Relaxed structures from a DFT study of the 30° Shockley partial in GaSb (F-43m)

They can include metastable forms and reference structures, such as a clean host or a free molecule. Learned potentials proposed many of the starting structures, and made any amorphous part.

A clean dipole's atoms and cell (144 Ga and 144 Sb atoms), relaxed in r2SCAN:
288
Lattice="23.3061 -21.2818 1.2341 21.8866 21.2818 -1.1078 0 0 8.6746" pbc="T T T"
Ga 14.417 11.045 -0.381
Ga 29.456 11.09 -0.358
Sb 14.442 13.711 -0.359
Sb 16.959 6.594 -0.307
Ga 19.476 7.491 -0.251
Ga 27.012 7.521 -0.276
Sb 19.458 10.151 -0.28
Sb 26.974 10.175 -0.29
Ga 21.968 11.047 -0.259
Sb 29.444 13.728 -0.32
Ga 16.965 14.587 -0.268
Sb 24.518 6.635 -0.23
Sb 21.979 13.707 -0.234
Ga 24.482 14.608 -0.249
Sb 24.527 17.266 -0.184
Ga 19.542 18.144 -0.152
Ga 22.298 0.439 0.038
Sb 17.503 -4.024 0.34
Ga 19.983 -3.118 0.262
Ga 27.525 -3.079 0.284
Ga 14.763 0.413 0.273
Sb 15.08 -7.597 0.501
Sb 32.696 -3.868 0.452
Ga 32.687 -6.553 0.561
Ga 10.059 -6.718 0.708
Ga 12.533 -3.261 0.67
Sb 10.044 -4.079 0.785
Ga 5.14 -3.105 0.882
Sb 40.327 -4.037 1.041
Ga 35.244 -3.042 0.96
Sb 5.28 -0.433 0.975
Ga 10.134 0.481 0.995
Ga 2.794 0.467 1.05
Sb 43.022 -0.47 1.227
Sb 12.486 -0.667 1.27
Ga 40.549 0.43 1.277
Ga 5.489 4.031 1.259
Sb 35.392 -0.396 1.422
Sb 10.562 3.098 1.354
Sb 40.666 3.095 1.445
Ga 8.076 7.56 1.419
Ga 35.725 4.052 1.606
Sb 35.745 6.692 1.638
Sb 13.14 6.577 1.711
Sb 33.241 3.218 1.8
Ga 13.145 3.891 1.753
Ga 15.671 7.472 1.836
Ga 30.745 7.569 1.759
Sb 15.673 10.143 1.806
Sb 30.715 10.208 1.782
Sb 20.759 6.626 1.93
Sb 28.271 6.643 1.887
Ga 23.262 7.516 1.935
Sb 23.227 10.171 1.911
Ga 18.193 11.034 1.881
Ga 25.727 11.063 1.884
Sb 18.215 13.698 1.907
Sb 25.721 13.719 1.911
Ga 20.728 14.594 1.94
Ga 28.214 14.617 1.865
Sb 18.34 3.07 1.983
Sb 25.862 3.097 2.025
Ga 20.837 3.975 2.012
Ga 28.347 3.988 1.969
Sb 20.783 17.253 2.01
Ga 23.294 18.164 2.003
Sb 30.968 -0.429 2.123
Sb 23.554 -0.449 2.229
Ga 18.651 0.437 2.245
Ga 26.045 0.446 2.166
Sb 16.211 -0.492 2.341
Sb 21.243 -3.992 2.447
Ga 23.737 -3.098 2.417
Sb 26.272 -18.15 2.469
Ga 21.275 -17.276 2.506
Ga 23.834 -13.72 2.548
Sb 26.353 -7.51 2.547
Ga 21.31 -6.647 2.532
Sb 28.815 -3.958 2.495
Ga 16.262 -3.154 2.515
Ga 31.327 -3.043 2.544
Sb 21.333 -14.621 2.566
Sb 28.856 -14.593 2.568
Sb 23.857 -11.063 2.566
Ga 18.843 -10.194 2.605
Ga 26.363 -10.166 2.581
Sb 18.815 -7.541 2.586
Ga 28.864 -6.613 2.597
Ga 16.352 -13.724 2.654
Sb 16.346 -11.074 2.684
Sb 31.412 -11.052 2.671
Ga 13.851 -6.833 2.717
Sb 13.853 -4.218 2.716
Ga 33.258 0.709 2.654
Ga 11.334 -10.23 2.809
Ga 33.935 -10.177 2.822
Sb 11.323 -7.592 2.846
Sb 33.955 -7.497 2.769
Ga 36.489 -6.661 3.03
Sb 6.346 -4.013 3.036
Ga 8.833 -3.122 2.97
Sb 36.534 -3.999 3.108
Sb 8.844 -0.444 3.104
Ga 39.083 -3.141 3.216
Sb 1.559 -0.445 3.229
Ga 6.409 0.494 3.201
Sb 39.329 -0.484 3.435
Ga 44.257 0.443 3.414
Sb 6.732 3.139 3.433
Ga 36.863 0.384 3.526
Ga 9.287 4.001 3.513
Ga 39.426 3.988 3.63
Sb 9.332 6.662 3.608
Sb 36.946 3.076 3.717
Ga 11.87 7.5 3.839
Ga 34.497 7.572 3.823
Sb 11.891 10.18 3.792
Sb 31.978 6.785 3.942
Sb 14.529 3.034 3.992
Ga 32.032 4.177 3.955
Sb 16.971 6.61 4.025
Sb 26.976 10.179 4.046
Ga 14.414 11.05 3.959
Ga 29.47 11.065 3.976
Sb 14.435 13.719 3.983
Sb 29.454 13.714 4.009
Sb 29.616 3.102 4.123
Ga 17.037 3.955 4.11
Sb 24.523 6.632 4.107
Ga 19.484 7.5 4.085
Ga 27.017 7.527 4.059
Sb 19.462 10.157 4.056
Ga 21.97 11.051 4.079
Sb 21.979 13.708 4.103
Ga 16.96 14.589 4.075
Ga 24.482 14.606 4.092
Sb 12.555 -0.678 4.197
Sb 22.106 3.086 4.204
Ga 24.598 3.977 4.185
Sb 24.525 17.263 4.158
Ga 19.534 18.148 4.188
Ga 29.718 0.421 4.294
Sb 27.251 -0.442 4.382
Ga 14.923 0.431 4.448
Ga 22.303 0.44 4.4
Sb 19.817 -0.459 4.469
Ga 25.023 -17.258 4.649
Sb 25.012 -3.986 4.606
Ga 19.987 -3.11 4.611
Ga 27.512 -3.082 4.626
Sb 22.514 -18.168 4.662
Sb 25.089 -14.6 4.712
Ga 20.084 -13.74 4.744
Ga 27.603 -13.703 4.739
Ga 22.595 -10.187 4.733
Sb 22.574 -7.532 4.702
Ga 25.076 -6.638 4.7
Sb 17.506 -4.015 4.695
Sb 17.591 -14.64 4.796
Sb 20.096 -11.083 4.764
Sb 27.635 -11.039 4.757
Ga 30.154 -10.142 4.823
Sb 30.167 -7.471 4.787
Ga 17.56 -6.669 4.764
Sb 32.712 -3.873 4.788
Ga 12.559 -3.265 4.82
Ga 15.103 -10.224 4.885
Sb 15.081 -7.582 4.913
Ga 32.694 -6.558 4.896
Sb 12.598 -11.071 4.965
Ga 10.065 -6.714 5.03
Sb 10.065 -4.069 5.085
Ga 5.135 -3.107 5.229
Ga 10.292 0.459 5.167
Ga 33.335 0.704 5.168
Ga 35.281 -3.083 5.277
Sb 40.318 -4.033 5.39
Sb 5.251 -0.44 5.377
Ga 2.779 0.469 5.427
Sb 42.993 -0.463 5.577
Ga 5.484 4.034 5.606
Sb 35.614 -0.462 5.709
Ga 40.502 0.432 5.651
Sb 10.595 3.079 5.673
Sb 40.655 3.102 5.786
Ga 8.071 7.569 5.762
Ga 35.75 4.054 5.897
Sb 33.277 3.206 6.049
Sb 13.149 6.568 6.044
Sb 35.755 6.69 5.961
Ga 13.164 3.879 6.079
Ga 30.744 7.586 6.145
Sb 15.675 10.139 6.142
Sb 30.719 10.225 6.145
Sb 28.27 6.653 6.226
Ga 15.676 7.468 6.172
Sb 23.228 10.17 6.247
Ga 18.193 11.029 6.218
Ga 25.729 11.065 6.223
Sb 18.216 13.691 6.242
Sb 25.731 13.723 6.248
Ga 28.228 14.624 6.194
Sb 18.323 3.074 6.322
Ga 28.344 3.998 6.267
Sb 20.754 6.621 6.267
Ga 23.259 7.513 6.27
Ga 20.727 14.588 6.276
Sb 20.779 17.246 6.343
Ga 23.286 18.157 6.339
Sb 31.182 -0.369 6.405
Sb 25.863 3.1 6.364
Ga 20.832 3.965 6.354
Ga 26.03 0.45 6.54
Sb 23.564 -0.455 6.579
Ga 18.493 0.433 6.605
Sb 15.991 -0.485 6.729
Sb 26.269 -18.148 6.811
Ga 21.27 -17.276 6.845
Sb 21.252 -4.002 6.784
Sb 28.836 -3.936 6.827
Ga 23.741 -3.103 6.756
Sb 21.33 -14.619 6.904
Sb 28.854 -14.591 6.914
Ga 23.833 -13.717 6.885
Sb 23.857 -11.058 6.903
Ga 18.851 -10.2 6.941
Ga 26.366 -10.159 6.917
Sb 18.826 -7.549 6.921
Sb 26.36 -7.5 6.882
Ga 21.319 -6.654 6.869
Ga 28.875 -6.598 6.93
Ga 16.238 -3.133 6.854
Ga 31.353 -3.003 6.866
Ga 16.366 -13.75 6.984
Sb 16.368 -11.112 7.018
Sb 31.41 -11.047 7.011
Sb 33.951 -7.495 7.111
Ga 13.79 -6.655 7.065
Sb 13.751 -3.985 7.067
Ga 11.34 -10.211 7.151
Ga 33.934 -10.175 7.161
Sb 11.312 -7.566 7.187
Ga 8.891 -3.139 7.301
Ga 36.483 -6.655 7.378
Sb 6.379 -4.002 7.369
Sb 9.102 -0.469 7.388
Sb 36.517 -3.991 7.472
Ga 6.597 0.465 7.504
Ga 39.061 -3.125 7.563
Sb 1.529 -0.453 7.568
Ga 44.251 0.45 7.744
Sb 39.221 -0.46 7.813
Sb 6.756 3.126 7.762
Ga 9.299 3.992 7.835
Sb 9.342 6.656 7.935
Ga 36.729 0.477 7.951
Ga 39.425 3.993 7.979
Sb 36.918 3.139 8.067
Sb 11.893 10.179 8.126
Ga 11.875 7.499 8.17
Ga 34.502 7.547 8.154
Sb 14.49 3.013 8.347
Ga 32.045 4.011 8.272
Sb 32.013 6.667 8.268
Ga 29.84 0.487 8.548
Sb 22.111 3.086 8.541
Sb 29.579 3.127 8.451
Ga 17.016 3.931 8.455
Ga 24.602 3.984 8.521
Sb 19.829 -0.469 8.747
Sb 27.347 -0.433 8.692
Sb 25.02 -3.977 8.945
Sb 22.515 -18.165 8.998
Ga 25.022 -17.253 8.986
Sb 25.088 -14.597 9.049
Sb 22.578 -7.527 9.045
Ga 25.082 -6.632 9.039
Sb 17.586 -14.634 9.147
Ga 20.082 -13.738 9.084
Ga 27.599 -13.695 9.076
Sb 20.097 -11.08 9.106
Sb 27.633 -11.035 9.094
Ga 22.597 -10.183 9.073
Sb 30.163 -7.468 9.126
Ga 17.561 -6.678 9.088
Ga 15.098 -10.239 9.182
Ga 30.152 -10.138 9.161
Sb 12.594 -11.091 9.296
